Relaxed structures from a DFT study of interstitial B at the metastable form of the coincidence interface of RuAl(110) with O-terminated α-quartz SiO2(0001)

They can include metastable forms and reference structures, such as a clean host or a free molecule. Learned potentials proposed many of the starting structures, and made any amorphous part.

A slab (Al66BO72Ru66Si30, net moment 4 μB), relaxed in r2SCAN with the first 38 atoms held:
235
Lattice="0 8.4365 0 -14.9137 0 0 0 0 36.83" pbc="T T F"
Si -7.109 1.477 15.143
Si -12.149 1.539 15.18
Si -4.589 5.694 15.153
Si -9.642 5.775 15.157
Si -14.53 5.957 15.245
Si -2.191 1.655 15.305
O -5.841 2.028 15.995
O -3.254 6.054 16.011
O -13.243 0.809 16.136
O -10.845 1.827 16.102
O -10.687 4.999 16.139
O -5.65 5.104 16.231
O -13.221 6.101 16.18
O -8.434 6.204 16.172
O -8.008 0.705 16.287
O -0.905 1.721 16.315
O -3.345 1.263 16.419
O -0.666 5.483 16.441
Al -2.251 5.518 17.443
Al -5.066 1.272 17.483
Al -14.29 1.354 17.501
Ru -9.938 3.483 17.603
Ru -6.444 3.463 17.618
Al -10.987 1.09 17.748
Al -8.128 5.328 17.744
Al -11.145 5.762 17.732
Ru -9.379 7.643 17.661
Ru -12.75 7.711 17.687
Ru -3.587 7.673 17.713
Al -8.199 1.656 17.82
Ru -0.695 3.489 17.815
Al -14.022 5.457 17.786
Ru -6.732 7.784 17.778
Al -2.129 1.328 17.915
Ru -3.637 3.45 17.902
Al -5.231 5.747 17.865
Ru -0.716 7.587 17.907
Ru -12.616 3.34 17.99
O -3.821 2.893 6.538
O -10.695 7.761 6.499
O -8.732 2.829 6.589
O -1.263 7.031 6.573
O -6.331 7.067 6.593
O -13.503 3.029 6.667
O -4.758 2.114 7.598
O -12.024 5.124 7.555
O -2.283 6.342 7.617
O -9.632 2.01 7.652
O -7.226 6.279 7.684
O -12.547 6.458 7.766
Si -13.149 3.914 7.929
Si -11.301 7.563 7.981
Si -8.739 3.276 8.142
Si -3.82 3.35 8.088
Si -6.303 7.538 8.138
Si -1.307 7.548 8.104
O -1.893 0.547 8.483
O -12.092 0.377 8.633
O -4.467 4.713 8.588
O -6.963 0.453 8.655
O -9.457 4.585 8.674
O -14.4 4.665 8.665
O -12.455 2.997 9.098
O -7.488 2.982 9.126
O -2.606 3.001 9.089
O -10.189 7.081 9.075
O -5.052 7.221 9.112
O -0.147 7.214 9.167
Si -12.056 1.572 9.706
Si -2.03 1.614 9.682
Si -4.547 5.823 9.748
Si -6.998 1.593 9.788
Si -14.494 5.814 9.769
Si -9.589 5.758 9.76
O -10.559 1.695 10.328
O -0.614 1.909 10.381
O -8.134 6.031 10.435
O -5.544 1.826 10.462
O -13.072 6.061 10.488
O -3.117 6.085 10.458
O -3.047 1.03 10.808
O -8.038 1.139 10.943
O -13.061 1.205 10.946
O -5.604 5.307 10.86
O -0.61 5.37 10.947
O -10.581 5.28 10.957
Si -9.539 1.323 11.507
Si -4.471 1.254 11.524
Si -7.06 5.505 11.523
Si -14.528 1.447 11.556
Si -12.03 5.561 11.597
Si -2.06 5.599 11.58
O -4.973 8.287 12.148
O -7.489 4.095 12.196
O -2.527 4.18 12.2
O -9.95 8.374 12.235
O -0.191 0.1 12.255
O -12.523 4.218 12.346
O -9.568 2.526 12.597
O -4.301 2.311 12.748
O -14.515 2.571 12.732
O -6.953 6.621 12.694
O -11.963 6.725 12.719
O -2 6.704 12.777
Si -8.537 3.542 13.298
Si -3.448 3.536 13.341
Si -5.948 7.715 13.303
Si -10.985 7.83 13.34
Si -13.545 3.64 13.443
Si -1.097 7.883 13.409
O -6.798 0.495 13.923
O -11.863 0.619 13.9
O -4.43 4.652 13.942
O -9.295 4.821 13.919
O -14.431 4.824 14.111
O -2.047 0.528 14.164
O -7.825 2.781 14.526
O -5.09 7.087 14.512
O -2.517 3.05 14.593
O -10.2 7.173 14.587
O -0.129 7.316 14.582
O -12.749 2.947 14.667
Ru -6.613 1.345 19.706
Ru -12.628 1.454 19.654
Ru -3.616 5.541 19.719
Ru -9.619 5.59 19.741
Ru -0.726 5.642 19.749
Ru -0.625 1.334 19.803
Ru -9.633 1.359 19.78
Ru -3.715 1.393 19.789
Al -8.133 3.476 19.764
Ru -12.594 5.538 19.766
Ru -6.675 5.599 19.784
Al -11.117 7.684 19.752
Al -5.127 7.684 19.808
Al -2.124 3.45 19.902
Al -14.214 3.522 19.937
Al -10.998 3.5 19.915
Al -5.221 3.5 19.859
Al -14.032 7.693 19.859
Al -8.157 7.698 19.86
Al -2.238 7.739 19.887
Al -8.111 1.346 21.876
Al -14.08 1.366 21.924
Al -11.135 1.379 21.885
Al -5.175 1.374 21.916
Al -2.175 1.359 21.903
Ru -12.609 3.481 21.931
Ru -9.585 3.464 21.94
Ru -6.669 3.482 21.918
Ru -3.668 3.468 21.937
Al -14.116 5.59 21.9
Al -11.098 5.574 21.894
Al -8.158 5.604 21.903
Al -5.13 5.577 21.875
Al -2.184 5.591 21.923
Ru -12.587 7.69 21.9
Ru -9.652 7.702 21.906
Ru -6.633 7.686 21.916
Ru -3.678 7.696 21.929
Ru -0.67 7.694 21.929
Ru -0.695 3.475 21.984
Ru -12.602 1.362 24.014
Ru -9.627 1.374 24.009
Ru -6.65 1.367 24.019
Ru -3.656 1.364 24.026
Ru -0.687 1.371 24.026
Al -11.123 3.473 24.032
Al -5.151 3.469 24.037
Ru -12.612 5.583 24.002
Ru -9.633 5.571 24.021
Ru -6.633 5.575 24.003
Ru -3.67 5.589 24.028
Ru -0.684 5.581 24.028
Al -14.097 7.694 24.036
Al -11.122 7.691 24.034
Al -8.155 7.687 24.001
Al -5.149 7.697 24.03
Al -2.164 7.691 24.035
Al -14.088 3.472 24.064
Al -8.122 3.475 24.064
Al -2.194 3.478 24.08
Al -14.107 1.367 26.108
Al -11.124 1.368 26.098
Al -8.118 1.352 26.095
Al -5.153 1.374 26.116
Al -2.172 1.377 26.15
Al -14.1 5.585 26.106
Al -11.141 5.579 26.091
Al -8.118 5.588 26.076
Al -5.16 5.574 26.123
Ru -9.646 7.691 26.148
Ru -6.645 7.684 26.102
Ru -3.649 7.689 26.134
Ru -12.586 3.472 26.164
Ru -9.583 3.473 26.2
Ru -6.671 3.471 26.207
Ru -3.69 3.492 26.182
Ru -0.685 3.481 26.167
Al -2.187 5.581 26.158
Ru -12.619 7.695 26.152
Ru -0.684 7.691 26.155
Al -8.126 7.691 28.131
Al -5.138 7.747 28.096
Ru -9.648 1.328 28.225
Al -14.088 3.47 28.199
Al -2.159 3.496 28.197
Ru -9.662 5.619 28.195
Al -14.082 7.698 28.217
Al -2.204 7.694 28.189
Ru -0.648 1.348 28.329
Ru -12.593 1.382 28.281
Ru -6.637 1.362 28.278
Ru -3.674 1.406 28.328
Al -11.011 3.473 28.272
Al -5.199 3.458 28.279
Ru -12.604 5.562 28.28
Ru -6.643 5.562 28.28
Ru -0.658 5.608 28.322
Al -11.229 7.688 28.285
Ru -8.114 3.461 28.419
Ru -3.786 5.602 28.453
B -5.301 6.273 29.733
Al -5.094 0.854 30.244
Al -2.159 1.355 30.168
Al -8.282 5.347 30.243
Al -2.139 5.585 30.17
Ru -6.802 7.563 30.231
Ru -9.568 7.668 30.243
Ru -11.056 1.276 30.284
Al -8.192 1.474 30.252
Al -14.066 1.697 30.287
Ru -12.376 3.465 30.338
Al -14.06 5.239 30.286
Ru -11.059 5.636 30.285

A slab (Al66BO72Ru66Si30, net moment 3.9 μB), relaxed in r2SCAN with the first 38 atoms held:
235
Lattice="0 8.4365 0 -14.9137 0 0 0 0 36.83" pbc="T T F"
Si -7.109 1.477 15.143
Si -12.149 1.539 15.18
Si -4.589 5.694 15.153
Si -9.642 5.775 15.157
Si -14.53 5.957 15.245
Si -2.191 1.655 15.305
O -5.841 2.028 15.995
O -3.254 6.054 16.011
O -13.243 0.809 16.136
O -10.845 1.827 16.102
O -10.687 4.999 16.139
O -5.65 5.104 16.231
O -13.221 6.101 16.18
O -8.434 6.204 16.172
O -8.008 0.705 16.287
O -0.905 1.721 16.315
O -3.345 1.263 16.419
O -0.666 5.483 16.441
Al -2.251 5.518 17.443
Al -5.066 1.272 17.483
Al -14.29 1.354 17.501
Ru -9.938 3.483 17.603
Ru -6.444 3.463 17.618
Al -10.987 1.09 17.748
Al -8.128 5.328 17.744
Al -11.145 5.762 17.732
Ru -9.379 7.643 17.661
Ru -12.75 7.711 17.687
Ru -3.587 7.673 17.713
Al -8.199 1.656 17.82
Ru -0.695 3.489 17.815
Al -14.022 5.457 17.786
Ru -6.732 7.784 17.778
Al -2.129 1.328 17.915
Ru -3.637 3.45 17.902
Al -5.231 5.747 17.865
Ru -0.716 7.587 17.907
Ru -12.616 3.34 17.99
O -3.82 2.892 6.539
O -10.695 7.764 6.499
O -8.729 2.831 6.586
O -1.263 7.032 6.573
O -6.33 7.068 6.593
O -13.5 3.03 6.668
O -9.627 2.011 7.649
O -4.757 2.113 7.599
O -12.022 5.123 7.565
O -2.283 6.342 7.617
O -7.225 6.28 7.683
O -12.546 6.459 7.765
Si -13.149 3.914 7.932
Si -11.302 7.563 7.981
Si -8.735 3.277 8.139
Si -3.82 3.35 8.089
Si -6.302 7.538 8.138
Si -1.307 7.548 8.105
O -1.893 0.548 8.483
O -12.093 0.377 8.633
O -4.467 4.713 8.589
O -6.962 0.453 8.654
O -9.454 4.586 8.672
O -14.402 4.665 8.665
O -12.459 2.996 9.102
O -7.484 2.983 9.123
O -2.606 3.001 9.09
O -10.189 7.081 9.074
O -5.051 7.221 9.111
O -0.148 7.215 9.168
Si -12.057 1.57 9.707
Si -2.029 1.615 9.683
Si -4.547 5.823 9.748
Si -6.997 1.594 9.787
Si -14.495 5.815 9.77
Si -9.589 5.758 9.759
O -10.56 1.694 10.328
O -0.613 1.909 10.382
O -8.134 6.031 10.435
O -5.543 1.827 10.461
O -13.072 6.062 10.488
O -3.117 6.085 10.458
O -3.046 1.03 10.81
O -8.038 1.142 10.942
O -13.061 1.202 10.948
O -5.605 5.308 10.86
O -0.61 5.371 10.948
O -10.581 5.279 10.954
Si -9.539 1.323 11.506
Si -4.47 1.254 11.524
Si -7.06 5.506 11.523
Si -14.528 1.446 11.557
Si -12.03 5.561 11.596
Si -2.06 5.598 11.58
O -4.973 8.287 12.148
O -7.489 4.095 12.196
O -2.527 4.18 12.2
O -9.948 8.375 12.235
O -0.192 0.1 12.255
O -12.524 4.218 12.346
O -9.568 2.526 12.596
O -4.301 2.311 12.748
O -14.515 2.57 12.732
O -6.953 6.622 12.694
O -11.962 6.725 12.718
O -2 6.704 12.778
Si -8.537 3.542 13.297
Si -3.448 3.535 13.342
Si -5.948 7.715 13.303
Si -10.984 7.83 13.34
Si -13.544 3.64 13.443
Si -1.098 7.883 13.409
O -6.798 0.495 13.923
O -11.862 0.619 13.9
O -4.43 4.652 13.942
O -9.295 4.821 13.919
O -14.431 4.824 14.111
O -2.048 0.528 14.164
O -7.825 2.78 14.526
O -5.09 7.087 14.512
O -2.517 3.05 14.593
O -10.2 7.173 14.587
O -0.129 7.316 14.582
O -12.749 2.947 14.666
Ru -6.613 1.346 19.706
Ru -12.628 1.454 19.654
Ru -3.616 5.541 19.719
Ru -9.619 5.591 19.742
Ru -0.726 5.642 19.749
Ru -0.626 1.334 19.803
Ru -9.633 1.36 19.78
Ru -3.715 1.392 19.789
Al -8.133 3.476 19.764
Ru -12.594 5.538 19.767
Ru -6.674 5.599 19.784
Al -11.117 7.683 19.752
Al -5.127 7.684 19.808
Al -2.124 3.449 19.902
Al -14.215 3.522 19.937
Al -10.998 3.501 19.915
Al -5.221 3.501 19.859
Al -14.032 7.693 19.859
Al -8.157 7.698 19.86
Al -2.238 7.738 19.887
Al -8.111 1.348 21.875
Al -14.08 1.366 21.922
Al -11.137 1.38 21.882
Al -5.175 1.375 21.913
Al -2.177 1.358 21.902
Ru -12.609 3.482 21.931
Ru -9.585 3.466 21.939
Ru -6.669 3.485 21.917
Ru -3.668 3.469 21.937
Al -14.115 5.59 21.901
Al -11.097 5.575 21.896
Al -8.158 5.607 21.904
Al -5.13 5.577 21.878
Al -2.183 5.59 21.923
Ru -12.588 7.689 21.9
Ru -9.652 7.703 21.906
Ru -6.633 7.688 21.916
Ru -3.678 7.695 21.929
Ru -0.67 7.693 21.929
Ru -0.695 3.473 21.984
Ru -12.605 1.362 24.01
Ru -9.63 1.377 24.003
Ru -6.647 1.373 24.018
Ru -3.66 1.361 24.024
Ru -0.689 1.367 24.026
Al -11.123 3.476 24.031
Al -5.151 3.472 24.037
Ru -12.61 5.583 24.005
Ru -9.63 5.574 24.026
Ru -6.635 5.581 24.005
Ru -3.667 5.586 24.029
Ru -0.682 5.578 24.027
Al -14.097 7.691 24.036
Al -11.123 7.691 24.034
Al -8.155 7.693 24.001
Al -5.149 7.695 24.03
Al -2.163 7.689 24.035
Al -14.088 3.472 24.064
Al -8.122 3.479 24.064
Al -2.195 3.473 24.08
Al -14.107 1.363 26.104
Al -11.129 1.37 26.089
Al -8.131 1.36 26.08
Al -5.155 1.373 26.12
Al -14.1 5.581 26.11
Al -11.136 5.581 26.1
Al -8.105 5.596 26.091
Al -5.159 5.574 26.119
Al -2.174 5.571 26.149
Ru -9.646 7.689 26.148
Ru -6.645 7.705 26.102
Ru -3.649 7.694 26.135
Al -2.186 1.367 26.158
Ru -12.586 3.473 26.164
Ru -9.583 3.48 26.199
Ru -6.671 3.474 26.208
Ru -3.69 3.457 26.182
Ru -0.685 3.469 26.166
Ru -12.619 7.695 26.152
Ru -0.684 7.691 26.156
Al -5.138 7.637 28.096
Al -8.127 7.694 28.13
Ru -9.664 1.33 28.199
Al -14.089 3.476 28.199
Al -2.158 3.452 28.197
Ru -9.647 5.62 28.221
Al -14.082 7.687 28.217
Al -2.204 7.688 28.189
Ru -0.658 1.338 28.323
Ru -12.603 1.385 28.278
Ru -6.642 1.384 28.279
Al -11.011 3.476 28.271
Al -5.2 3.49 28.279
Ru -3.674 5.54 28.328
Ru -12.595 5.566 28.284
Ru -6.638 5.584 28.28
Ru -0.648 5.599 28.327
Al -11.23 7.693 28.286
Ru -8.115 3.485 28.419
Ru -3.787 1.345 28.453
B -5.302 0.673 29.732
Al -2.14 1.358 30.17
Al -8.281 1.599 30.243
Al -2.157 5.586 30.169
Al -5.093 6.094 30.245
Ru -9.567 7.716 30.242
Ru -6.803 7.82 30.231
Ru -11.069 1.305 30.286
Al -14.059 1.708 30.284
Ru -12.375 3.484 30.338
Al -14.069 5.247 30.289
Al -8.195 5.47 30.252
Ru -11.047 5.667 30.283
